Relaxed structures: SrFI on HgI2

In the stack, the two sheets are strained by up to about 3% to share a cell.

The stack (F10Hg5I20Sr10), relaxed in r2SCAN+rVV10:
45
Lattice="9.583 0 0 0 9.583 0 0 0 27.3409" pbc="T T F"
I 4.791 0 6.979
I 0.96 1.904 6.961
I 6.7 3.827 6.951
I 2.883 5.753 6.962
I 8.63 7.677 6.956
Hg 5.754 1.926 8.806
Hg 1.934 3.82 8.787
Hg 7.652 5.757 8.775
Hg 3.83 7.661 8.808
Hg 0.001 9.579 8.806
I 7.668 0.968 10.64
I 3.829 2.879 10.645
I 9.577 4.785 10.585
I 5.767 6.705 10.634
I 1.915 8.614 10.652
I 2.223 1.137 14.408
I 6.071 3.046 14.387
I 4.126 6.881 14.415
I 7.981 8.774 14.408
I 0.32 4.964 14.487
Sr 5.1 0.172 16.022
Sr 8.932 2.082 16.029
Sr 3.19 4.001 16.032
Sr 7.013 5.92 16.031
Sr 1.269 7.843 16.034
F 0.307 0.173 17.341
F 7.014 1.129 17.335
F 4.145 2.089 17.338
F 1.269 3.041 17.346
F 7.968 4.001 17.342
F 5.101 4.962 17.337
F 2.232 5.926 17.348
F 8.929 6.886 17.346
F 6.056 7.84 17.338
F 3.185 8.801 17.341
Sr 0.31 4.962 18.646
Sr 2.226 1.129 18.655
Sr 6.06 3.045 18.657
Sr 4.142 6.879 18.654
Sr 7.975 8.795 18.654
I 5.102 0.169 20.266
I 8.935 2.085 20.266
I 3.186 4.002 20.266
I 7.018 5.918 20.266
I 1.269 7.835 20.267
